Relaxed structures from a DFT study of PCl3 adsorbed on hydroxylated α-Al2O3(0001), with 15.3 bridging OH per nm²

They can include metastable forms and reference structures, such as a clean host or a free molecule. Learned potentials proposed many of the starting structures, and made any amorphous part.

The free adsorbate (3 Cl and 1 P atoms), relaxed in r2SCAN+rVV10:
4
pbc="F F F"
P 0.057 -0.347 0.613
Cl -1.363 -1.01 -0.717
Cl 1.717 -0.296 -0.597
Cl -0.411 1.653 0.701

A slab (49 Al, 3 Cl, 21 H, 84 O and 1 P atoms), relaxed in r2SCAN+rVV10 with the first 35 atoms held:
158
Lattice="12.5758 0 0 -6.2879 10.891 0 0 0 28" pbc="T T F"
Al 0.001 0 5
Al 8.085 1.556 5
Al 3.594 3.112 5
Al -0.897 4.668 5
Al 7.187 6.224 5
Al 2.696 7.78 5
Al -1.796 9.335 5
O 11.002 0.59 5.137
O 1.299 1.069 5.137
O 3.871 1.453 5.137
O 6.511 2.146 5.137
O 9.383 2.625 5.137
O -0.621 3.009 5.137
O 2.019 3.702 5.137
O 4.892 4.181 5.137
O 7.464 4.565 5.137
O -2.472 5.258 5.137
O 0.401 5.737 5.137
O 2.972 6.121 5.137
O 5.612 6.814 5.137
O -4.091 7.293 5.137
O -1.519 7.677 5.137
O 1.121 8.369 5.137
O 3.994 8.848 5.137
O 6.565 9.233 5.137
O -3.37 9.925 5.137
O -0.498 10.404 5.137
O 2.074 10.789 5.137
Al 5.391 1.038 6.002
Al 0.899 2.594 6.002
Al 8.984 4.149 6.002
Al 4.492 5.705 6.002
Al 0.001 7.261 6.002
Al -4.49 8.817 6.002
Al 3.594 10.373 6.002
Al 2.695 0.521 6.281
Al 10.781 2.075 6.281
Al 6.289 3.63 6.28
Al 1.797 5.187 6.282
Al -2.694 6.742 6.28
Al 5.39 8.299 6.281
Al 0.9 9.854 6.281
O 4.275 0.066 7.279
O 6.79 0.558 7.275
O 9.601 0.931 7.279
O -0.217 1.623 7.281
O 2.296 2.116 7.277
O 5.108 2.489 7.276
O 7.87 3.176 7.279
O 10.382 3.672 7.278
O 0.613 4.047 7.279
O 3.378 4.734 7.28
O 5.891 5.226 7.276
O 8.698 5.601 7.279
O -1.116 6.291 7.283
O 1.398 6.782 7.279
O 4.208 7.156 7.279
O 6.971 7.844 7.28
O -3.093 8.339 7.281
O -0.285 8.711 7.28
O 2.48 9.399 7.28
O 4.995 9.894 7.282
O -4.775 10.267 7.281
Al 8.089 1.551 8.148
Al 7.185 6.221 8.146
Al -1.796 9.338 8.147
Al 0.002 0.003 8.156
Al 3.594 3.11 8.152
Al -0.897 4.667 8.155
Al 2.696 7.777 8.152
Al 5.389 1.041 8.608
Al 0.896 2.599 8.615
Al 8.982 4.145 8.61
Al 4.485 5.702 8.611
Al -0.005 7.263 8.614
Al -4.492 8.82 8.609
Al 3.598 10.371 8.614
O 8.364 0.116 9.46
O 11.196 0.469 9.478
O 1.11 0.964 9.465
O 3.873 1.685 9.452
O 6.7 2.027 9.463
O 9.201 2.515 9.461
O -0.625 3.233 9.467
O 2.206 3.6 9.46
O 4.71 4.076 9.466
O 7.459 4.779 9.461
O -2.292 5.148 9.465
O 0.207 5.635 9.471
O 2.969 6.345 9.464
O 5.794 6.694 9.466
O 8.29 7.188 9.471
O -1.53 7.906 9.473
O 1.303 8.257 9.468
O 3.81 8.742 9.469
O 6.571 9.442 9.472
O -3.192 9.821 9.475
O -0.677 10.298 9.457
Al 2.702 0.553 10.395
Al 10.786 2.069 10.39
Al 6.291 3.61 10.388
Al 1.794 5.187 10.393
Al -2.704 6.743 10.374
Al 5.392 8.289 10.386
Al 0.905 9.85 10.387
Al 0.012 -0.001 10.732
Al 8.073 1.566 10.717
Al 3.58 3.146 10.727
Al -0.929 4.697 10.731
Al 7.147 6.203 10.714
Al 2.675 7.797 10.724
Al -1.805 9.377 10.708
O 4.086 0.002 11.605
O 6.945 0.438 11.605
H 4.829 0.628 11.644
O 9.614 1.094 11.563
O -0.4 1.543 11.629
O 2.432 2.035 11.561
H 0.36 2.155 11.623
O 5.118 2.642 11.559
O 7.671 3.086 11.624
O -2.055 3.559 11.6
H 8.431 3.691 11.637
O 0.612 4.225 11.565
O 3.169 4.662 11.63
O 6.032 5.082 11.608
O 8.705 5.781 11.556
O -1.348 6.235 11.623
O 1.541 6.674 11.604
O 4.217 7.321 11.569
O 6.749 7.711 11.648
O -3 8.286 11.619
O -0.287 8.877 11.571
O 2.274 9.318 11.628
O 5.175 9.763 11.621
O -4.741 10.563 11.646
H 3.914 5.286 11.657
H -0.59 6.844 11.652
H 7.587 8.189 11.658
H 3.019 9.942 11.655
H -4.306 9.739 11.886
H 7.33 0.164 12.441
H 2.645 1.699 12.434
H 6.412 4.805 12.445
H 1.903 6.391 12.447
H 5.585 9.477 12.441
H 9.747 1.363 12.474
H 5.283 2.863 12.475
H -1.734 3.301 12.468
H 0.802 4.394 12.487
H 8.896 5.949 12.477
H 4.377 7.58 12.477
H -2.621 7.995 12.453
H -0.125 9.151 12.474
P -0.25 0.744 14.326
Cl 1.143 2.25 14.551
Cl 10.585 1.864 14.655
Cl 6.193 10.771 16.214

A slab (49 Al, 3 Cl, 21 H, 84 O and 1 P atoms), relaxed in r2SCAN+rVV10 with the first 35 atoms held:
158
Lattice="12.5758 0 0 -6.2879 10.891 0 0 0 28" pbc="T T F"
Al 0.001 0 5
Al 8.085 1.556 5
Al 3.594 3.112 5
Al -0.897 4.668 5
Al 7.187 6.224 5
Al 2.696 7.78 5
Al -1.796 9.335 5
O 11.002 0.59 5.137
O 1.299 1.069 5.137
O 3.871 1.453 5.137
O 6.511 2.146 5.137
O 9.383 2.625 5.137
O -0.621 3.009 5.137
O 2.019 3.702 5.137
O 4.892 4.181 5.137
O 7.464 4.565 5.137
O -2.472 5.258 5.137
O 0.401 5.737 5.137
O 2.972 6.121 5.137
O 5.612 6.814 5.137
O -4.091 7.293 5.137
O -1.519 7.677 5.137
O 1.121 8.369 5.137
O 3.994 8.848 5.137
O 6.565 9.233 5.137
O -3.37 9.925 5.137
O -0.498 10.404 5.137
O 2.074 10.789 5.137
Al 5.391 1.038 6.002
Al 0.899 2.594 6.002
Al 8.984 4.149 6.002
Al 4.492 5.705 6.002
Al 0.001 7.261 6.002
Al -4.49 8.817 6.002
Al 3.594 10.373 6.002
Al 2.696 0.519 6.281
Al 10.78 2.075 6.28
Al 6.289 3.631 6.281
Al 1.797 5.187 6.281
Al -2.694 6.743 6.28
Al 5.39 8.299 6.281
Al 0.899 9.854 6.28
O 4.275 0.065 7.28
O 6.789 0.559 7.278
O 9.597 0.933 7.278
O -0.216 1.621 7.279
O 2.298 2.115 7.278
O 5.106 2.489 7.279
O 7.869 3.177 7.28
O 10.382 3.671 7.278
O 0.615 4.045 7.279
O 3.377 4.733 7.28
O 5.89 5.228 7.279
O 8.7 5.601 7.279
O -1.114 6.289 7.28
O 1.399 6.782 7.278
O 4.209 7.156 7.28
O 6.971 7.844 7.28
O -3.093 8.338 7.278
O -0.284 8.712 7.279
O 2.478 9.4 7.28
O 4.992 9.894 7.278
O -4.775 10.267 7.279
Al 7.188 6.222 8.148
Al 0 -0.001 8.15
Al 8.086 1.554 8.151
Al 3.595 3.111 8.152
Al -0.896 4.666 8.151
Al 2.696 7.778 8.151
Al -1.795 9.334 8.151
Al 5.387 1.038 8.611
Al 0.896 2.593 8.612
Al 8.982 4.149 8.611
Al 4.489 5.707 8.613
Al -0.002 7.261 8.611
Al -4.494 8.819 8.61
Al 3.59 10.374 8.611
O 8.36 0.121 9.463
O 11.187 0.479 9.464
O 1.112 0.962 9.464
O 3.869 1.676 9.463
O 6.695 2.034 9.466
O 9.197 2.52 9.466
O -0.622 3.232 9.463
O 2.203 3.589 9.468
O 4.705 4.076 9.465
O 7.462 4.789 9.46
O -2.287 5.145 9.466
O 0.214 5.631 9.466
O 2.97 6.344 9.463
O 5.798 6.705 9.472
O 8.298 7.19 9.47
O -1.521 7.899 9.464
O 1.304 8.257 9.467
O 3.804 8.743 9.463
O 6.561 9.45 9.465
O -3.185 9.811 9.467
O -0.684 10.299 9.466
Al 2.697 0.517 10.387
Al 10.781 2.072 10.388
Al 6.289 3.628 10.385
Al 1.798 5.184 10.388
Al -2.69 6.74 10.383
Al 5.382 8.299 10.388
Al 0.899 9.853 10.387
Al 12.555 0.019 10.721
Al 8.063 1.577 10.723
Al 3.571 3.131 10.725
Al -0.919 4.686 10.722
Al 7.17 6.238 10.716
Al 2.671 7.799 10.722
Al -1.818 9.356 10.723
O 6.937 0.444 11.609
O 9.603 1.1 11.568
O -0.422 1.537 11.629
O 2.443 1.998 11.607
O 5.113 2.656 11.566
O 7.66 3.098 11.626
O -2.043 3.554 11.61
H 8.412 3.714 11.65
O 0.622 4.211 11.568
O 3.172 4.654 11.629
O 6.039 5.113 11.599
H 3.925 5.268 11.648
O 8.711 5.761 11.561
O -1.32 6.209 11.627
O 1.548 6.667 11.61
H -0.564 6.821 11.648
O 4.215 7.326 11.565
O 6.776 7.765 11.645
O -2.939 8.22 11.618
H 7.522 8.392 11.622
O -0.277 8.878 11.568
O 2.271 9.321 11.626
O 5.134 9.78 11.595
H 3.025 9.935 11.646
O -4.764 10.427 11.552
O -2.22 10.876 11.627
H 4.821 0.6 11.651
H 0.333 2.15 11.653
H 7.329 0.161 12.438
H 2.822 1.71 12.441
H -1.651 3.27 12.438
H 6.402 4.826 12.44
H 1.94 6.384 12.44
H -2.52 7.919 12.428
H 9.77 1.356 12.474
H 5.284 2.898 12.476
H 0.789 4.466 12.475
H 8.89 6.017 12.466
H 4.373 7.56 12.479
H -0.108 9.134 12.474
H 5.477 9.539 12.459
H -4.595 10.633 12.471
P 7.394 7.424 14.424
Cl 5.562 6.493 14.618
Cl 6.811 9.403 14.615
Cl 8.127 7.121 16.34

A slab (49 Al, 3 Cl, 21 H, 84 O and 1 P atoms), relaxed in r2SCAN+rVV10 with the first 35 atoms held:
158
Lattice="12.5758 0 0 -6.2879 10.891 0 0 0 28" pbc="T T F"
Al 0.001 0 5
Al 8.085 1.556 5
Al 3.594 3.112 5
Al -0.897 4.668 5
Al 7.187 6.224 5
Al 2.696 7.78 5
Al -1.796 9.335 5
O 11.002 0.59 5.137
O 1.299 1.069 5.137
O 3.871 1.453 5.137
O 6.511 2.146 5.137
O 9.383 2.625 5.137
O -0.621 3.009 5.137
O 2.019 3.702 5.137
O 4.892 4.181 5.137
O 7.464 4.565 5.137
O -2.472 5.258 5.137
O 0.401 5.737 5.137
O 2.972 6.121 5.137
O 5.612 6.814 5.137
O -4.091 7.293 5.137
O -1.519 7.677 5.137
O 1.121 8.369 5.137
O 3.994 8.848 5.137
O 6.565 9.233 5.137
O -3.37 9.925 5.137
O -0.498 10.404 5.137
O 2.074 10.789 5.137
Al 5.391 1.038 6.002
Al 0.899 2.594 6.002
Al 8.984 4.149 6.002
Al 4.492 5.705 6.002
Al 0.001 7.261 6.002
Al -4.49 8.817 6.002
Al 3.594 10.373 6.002
Al 2.696 0.519 6.281
Al 10.78 2.075 6.281
Al 6.289 3.631 6.281
Al 1.797 5.187 6.281
Al -2.694 6.742 6.281
Al 5.39 8.298 6.281
Al 0.899 9.854 6.28
O 4.275 0.065 7.281
O 6.789 0.559 7.277
O 9.598 0.933 7.279
O -0.216 1.621 7.28
O 2.297 2.116 7.279
O 5.106 2.489 7.279
O 7.869 3.177 7.28
O 10.382 3.671 7.277
O 0.616 4.045 7.28
O 3.376 4.732 7.282
O 5.89 5.227 7.278
O 8.699 5.601 7.279
O -1.114 6.289 7.28
O 1.399 6.783 7.278
O 4.208 7.156 7.279
O 6.97 7.845 7.281
O -3.092 8.338 7.278
O -0.283 8.712 7.279
O 2.479 9.4 7.28
O 4.992 9.894 7.278
O -4.775 10.269 7.28
Al -0.898 4.667 8.149
Al 8.086 1.554 8.151
Al 3.596 3.11 8.152
Al 7.188 6.222 8.152
Al 2.696 7.778 8.152
Al -1.795 9.333 8.15
Al -6.287 10.89 8.151
Al 5.389 1.038 8.611
Al 0.895 2.596 8.611
Al 8.98 4.15 8.611
Al 4.49 5.706 8.612
Al -0.002 7.262 8.611
Al -4.494 8.816 8.611
Al 3.591 10.373 8.612
O 8.36 0.12 9.463
O 11.187 0.478 9.467
O 1.114 0.969 9.468
O 3.868 1.675 9.462
O 6.696 2.034 9.465
O 9.197 2.52 9.464
O -0.625 3.233 9.461
O 2.203 3.585 9.477
O 4.704 4.076 9.465
O 7.461 4.789 9.463
O -2.289 5.146 9.466
O 0.214 5.632 9.464
O 2.971 6.343 9.465
O 5.796 6.703 9.469
O 8.298 7.187 9.466
O -1.522 7.899 9.463
O 1.305 8.256 9.468
O 3.808 8.744 9.467
O 6.565 9.458 9.465
O -3.188 9.812 9.468
O -0.684 10.298 9.465
Al 2.695 0.515 10.377
Al 10.779 2.073 10.385
Al 6.292 3.631 10.387
Al 1.798 5.185 10.385
Al -2.694 6.74 10.388
Al 5.392 8.298 10.389
Al 0.9 9.852 10.387
Al 12.556 0.022 10.723
Al 8.062 1.577 10.722
Al 3.576 3.131 10.725
Al -0.922 4.688 10.718
Al 7.164 6.245 10.725
Al 2.673 7.799 10.723
Al -1.818 9.351 10.721
O 6.935 0.444 11.607
H 4.847 0.586 11.633
O 9.604 1.098 11.565
O -0.426 1.545 11.624
O 5.123 2.656 11.555
O 7.664 3.098 11.627
O -2.048 3.556 11.606
H 8.418 3.712 11.649
O 0.62 4.206 11.559
O 3.171 4.653 11.633
O 6.037 5.113 11.608
O 8.706 5.767 11.567
O -1.321 6.207 11.627
O 1.547 6.665 11.61
H -0.569 6.824 11.65
O 4.214 7.324 11.57
O 6.764 7.767 11.629
O -2.946 8.223 11.607
O -0.277 8.877 11.566
O 2.271 9.32 11.628
O 5.144 9.781 11.612
O -4.766 10.448 11.574
O -2.209 10.878 11.624
O 2.487 1.99 11.658
H 0.319 2.168 11.651
H 3.925 5.266 11.656
H 7.517 8.381 11.656
H 3.023 9.936 11.651
H 7.321 0.162 12.44
H 3.008 1.599 12.369
H -1.662 3.273 12.438
H 6.417 4.827 12.442
H 1.94 6.383 12.439
H -2.565 7.947 12.443
H 5.541 9.498 12.439
H 9.776 1.347 12.473
H 5.273 2.896 12.469
H 0.786 4.472 12.464
H 8.875 6.016 12.475
H 4.382 7.583 12.476
H -0.109 9.127 12.474
H -4.628 10.759 12.47
P 1.918 3.197 14.529
Cl 1.201 1.282 14.807
Cl 3.941 2.858 14.764
Cl 1.486 4.008 16.378

A slab (49 Al, 3 Cl, 21 H, 84 O and 1 P atoms), relaxed in r2SCAN+rVV10 with the first 35 atoms held:
158
Lattice="12.5758 0 0 -6.2879 10.891 0 0 0 28" pbc="T T F"
Al 0.001 0 5
Al 8.085 1.556 5
Al 3.594 3.112 5
Al -0.897 4.668 5
Al 7.187 6.224 5
Al 2.696 7.78 5
Al -1.796 9.335 5
O 11.002 0.59 5.137
O 1.299 1.069 5.137
O 3.871 1.453 5.137
O 6.511 2.146 5.137
O 9.383 2.625 5.137
O -0.621 3.009 5.137
O 2.019 3.702 5.137
O 4.892 4.181 5.137
O 7.464 4.565 5.137
O -2.472 5.258 5.137
O 0.401 5.737 5.137
O 2.972 6.121 5.137
O 5.612 6.814 5.137
O -4.091 7.293 5.137
O -1.519 7.677 5.137
O 1.121 8.369 5.137
O 3.994 8.848 5.137
O 6.565 9.233 5.137
O -3.37 9.925 5.137
O -0.498 10.404 5.137
O 2.074 10.789 5.137
Al 5.391 1.038 6.002
Al 0.899 2.594 6.002
Al 8.984 4.149 6.002
Al 4.492 5.705 6.002
Al 0.001 7.261 6.002
Al -4.49 8.817 6.002
Al 3.594 10.373 6.002
Al 2.696 0.519 6.281
Al 10.78 2.075 6.28
Al 6.289 3.631 6.281
Al 1.797 5.187 6.28
Al -2.694 6.743 6.281
Al 5.391 8.299 6.281
Al 0.899 9.854 6.281
O 4.276 0.066 7.281
O 6.789 0.56 7.28
O 9.598 0.933 7.279
O -0.215 1.621 7.279
O 2.298 2.115 7.277
O 5.108 2.489 7.28
O 7.868 3.177 7.282
O 10.381 3.67 7.278
O 0.615 4.045 7.277
O 3.377 4.734 7.279
O 5.891 5.227 7.277
O 8.698 5.6 7.279
O -1.114 6.289 7.28
O 1.399 6.783 7.278
O 4.208 7.157 7.279
O 6.971 7.845 7.28
O -3.092 8.338 7.279
O -0.283 8.713 7.279
O 2.479 9.401 7.281
O 4.992 9.894 7.278
O -4.774 10.268 7.279
Al 3.595 3.111 8.149
Al -0.897 4.666 8.149
Al 8.086 1.555 8.151
Al 7.186 6.223 8.151
Al 2.696 7.778 8.151
Al -1.795 9.334 8.152
Al -6.286 10.889 8.15
Al 5.388 1.039 8.613
Al 0.897 2.593 8.61
Al 8.98 4.151 8.612
Al 4.489 5.707 8.611
Al -0.003 7.262 8.611
Al -4.493 8.817 8.612
Al 3.592 10.373 8.611
O 8.36 0.122 9.463
O 11.188 0.478 9.464
O 1.113 0.964 9.465
O 3.868 1.676 9.462
O 6.695 2.036 9.478
O 9.194 2.52 9.47
O -0.621 3.232 9.458
O 2.202 3.59 9.465
O 4.703 4.076 9.461
O 7.46 4.784 9.468
O -2.287 5.147 9.464
O 0.215 5.632 9.465
O 2.97 6.345 9.463
O 5.797 6.703 9.464
O 8.299 7.186 9.466
O -1.52 7.9 9.464
O 1.304 8.258 9.467
O 3.807 8.744 9.466
O 6.564 9.455 9.463
O -3.186 9.813 9.468
O -0.684 10.301 9.467
Al 2.696 0.517 10.388
Al 10.786 2.075 10.382
Al 6.28 3.632 10.39
Al 1.798 5.185 10.387
Al -2.693 6.74 10.389
Al 5.391 8.296 10.386
Al 0.899 9.852 10.384
Al 12.556 0.02 10.721
Al 8.068 1.574 10.723
Al 3.568 3.13 10.717
Al -0.918 4.688 10.719
Al 7.165 6.244 10.723
Al 2.672 7.798 10.722
Al -1.818 9.355 10.724
O 6.945 0.444 11.616
O 9.612 1.094 11.56
O -0.425 1.54 11.627
O 2.446 1.999 11.608
O 5.109 2.659 11.568
O 7.673 3.101 11.65
O -2.05 3.555 11.587
H 8.422 3.726 11.642
O 0.622 4.209 11.565
O 3.171 4.652 11.625
O 6.028 5.116 11.592
H 3.924 5.268 11.641
O 8.705 5.763 11.565
O -1.322 6.206 11.63
O 1.547 6.666 11.609
O 4.213 7.325 11.568
O 6.762 7.764 11.628
O -2.945 8.222 11.608
O -0.276 8.881 11.568
O 2.273 9.322 11.627
O 5.142 9.779 11.61
H 3.03 9.931 11.641
O -4.768 10.434 11.568
O -2.219 10.877 11.629
H 4.819 0.604 11.655
H 0.324 2.158 11.655
H -0.569 6.821 11.654
H 7.516 8.377 11.651
H 7.358 0.137 12.427
H 2.838 1.72 12.439
H -1.707 3.292 12.443
H 1.939 6.382 12.438
H -2.563 7.938 12.442
H 5.54 9.492 12.435
H 9.839 1.288 12.468
H 5.229 2.955 12.472
H 0.788 4.457 12.473
H 6.345 4.869 12.464
H 8.874 5.99 12.479
H 4.379 7.585 12.474
H -0.11 9.136 12.475
H -4.6 10.691 12.474
P 7.7 2.362 14.431
Cl 9.181 3.787 14.608
Cl 6.023 3.572 14.667
Cl 7.773 1.567 16.347

A slab (49 Al, 3 Cl, 21 H, 84 O and 1 P atoms), relaxed in r2SCAN+rVV10 with the first 35 atoms held:
158
Lattice="12.5758 0 0 -6.2879 10.891 0 0 0 28" pbc="T T F"
Al 0.001 0 5
Al 8.085 1.556 5
Al 3.594 3.112 5
Al -0.897 4.668 5
Al 7.187 6.224 5
Al 2.696 7.78 5
Al -1.796 9.335 5
O 11.002 0.59 5.137
O 1.299 1.069 5.137
O 3.871 1.453 5.137
O 6.511 2.146 5.137
O 9.383 2.625 5.137
O -0.621 3.009 5.137
O 2.019 3.702 5.137
O 4.892 4.181 5.137
O 7.464 4.565 5.137
O -2.472 5.258 5.137
O 0.401 5.737 5.137
O 2.972 6.121 5.137
O 5.612 6.814 5.137
O -4.091 7.293 5.137
O -1.519 7.677 5.137
O 1.121 8.369 5.137
O 3.994 8.848 5.137
O 6.565 9.233 5.137
O -3.37 9.925 5.137
O -0.498 10.404 5.137
O 2.074 10.789 5.137
Al 5.391 1.038 6.002
Al 0.899 2.594 6.002
Al 8.984 4.149 6.002
Al 4.492 5.705 6.002
Al 0.001 7.261 6.002
Al -4.49 8.817 6.002
Al 3.594 10.373 6.002
Al 2.695 0.519 6.281
Al 10.779 2.075 6.279
Al 6.289 3.633 6.281
Al 1.798 5.188 6.28
Al -2.694 6.741 6.283
Al 5.39 8.297 6.282
Al 0.901 9.853 6.281
O 4.276 0.061 7.29
O 6.782 0.553 7.282
O 9.594 0.931 7.274
O -0.219 1.623 7.272
O 2.3 2.113 7.277
O 5.101 2.484 7.28
O 7.869 3.177 7.274
O 10.384 3.673 7.274
O 0.615 4.045 7.277
O 3.378 4.733 7.277
O 5.891 5.226 7.277
O 8.702 5.603 7.276
O -1.112 6.293 7.282
O 1.4 6.782 7.276
O 4.209 7.154 7.277
O 6.973 7.846 7.279
O -3.092 8.347 7.293
O -0.282 8.719 7.286
O 2.479 9.399 7.279
O 4.991 9.893 7.272
O -4.768 10.268 7.289
Al 12.566 -0.001 8.145
Al 8.085 1.555 8.143
Al 3.59 3.115 8.148
Al -0.898 4.668 8.154
Al 7.189 6.224 8.152
Al 2.7 7.775 8.153
Al -1.788 9.333 8.156
Al 5.389 1.039 8.612
Al 0.888 2.607 8.601
Al 8.987 4.149 8.608
Al 4.493 5.703 8.614
Al 0.007 7.255 8.615
Al -4.495 8.819 8.623
Al 3.586 10.368 8.614
O 1.085 0.97 9.437
O 9.209 2.516 9.449
O 8.351 0.119 9.458
O 11.179 0.476 9.459
O 3.868 1.641 9.481
O 6.701 2.039 9.45
O -0.622 3.233 9.46
O 2.215 3.578 9.458
O 4.713 4.06 9.458
O 7.468 4.794 9.452
O -2.282 5.143 9.46
O 0.223 5.626 9.467
O 2.974 6.337 9.463
O 5.799 6.698 9.467
O 8.303 7.189 9.465
O -1.519 7.902 9.463
O 1.307 8.257 9.46
O 3.81 8.737 9.461
O 6.556 9.455 9.457
O -3.168 9.84 9.524
O -0.704 10.316 9.523
Al 2.612 0.545 10.335
Al 10.787 2.074 10.402
Al 6.312 3.637 10.377
Al 1.815 5.172 10.396
Al -2.692 6.719 10.39
Al 5.389 8.291 10.397
Al 0.912 9.853 10.397
Al 12.525 0.012 10.721
Al 8.104 1.587 10.7
Al 3.605 3.108 10.72
Al -0.906 4.678 10.728
Al 7.165 6.243 10.728
Al 2.675 7.8 10.725
Al -1.796 9.309 10.733
O 9.613 1.095 11.545
O 5.164 2.619 11.542
O -4.772 10.452 11.522
O 6.944 0.487 11.626
H 6.09 0.962 11.605
O -0.419 1.54 11.613
O 2.476 1.962 11.561
H 0.327 2.161 11.639
O 7.678 3.102 11.591
O -2.05 3.558 11.593
H 8.433 3.712 11.645
O 0.637 4.195 11.565
O 3.189 4.622 11.624
O 6.036 5.103 11.597
O 8.706 5.757 11.56
O -1.316 6.197 11.621
O 1.556 6.656 11.605
O 4.212 7.322 11.57
O 6.761 7.762 11.623
O -2.945 8.196 11.584
O -0.247 8.869 11.563
O 2.258 9.33 11.6
O 5.13 9.774 11.605
H 3.938 5.24 11.665
H -0.566 6.812 11.658
H 7.513 8.377 11.654
H 2.998 9.952 11.688
O -2.175 10.743 11.969
H 6.391 4.824 12.444
H 9.692 1.216 12.495
H 2.68 1.805 12.487
H 5.268 2.848 12.469
H -1.75 3.279 12.461
H 0.799 4.429 12.479
H 8.885 5.946 12.481
H 1.915 6.404 12.458
H 4.378 7.561 12.482
H -2.687 7.924 12.467
H 0.031 9.046 12.465
H 5.466 9.53 12.471
H -4.638 10.57 12.465
H 7.448 0.478 13.034
P -1.852 10.576 13.483
Cl 7.965 0.559 14.312
Cl 4.068 1.611 14.306
Cl -3.622 9.69 14.339
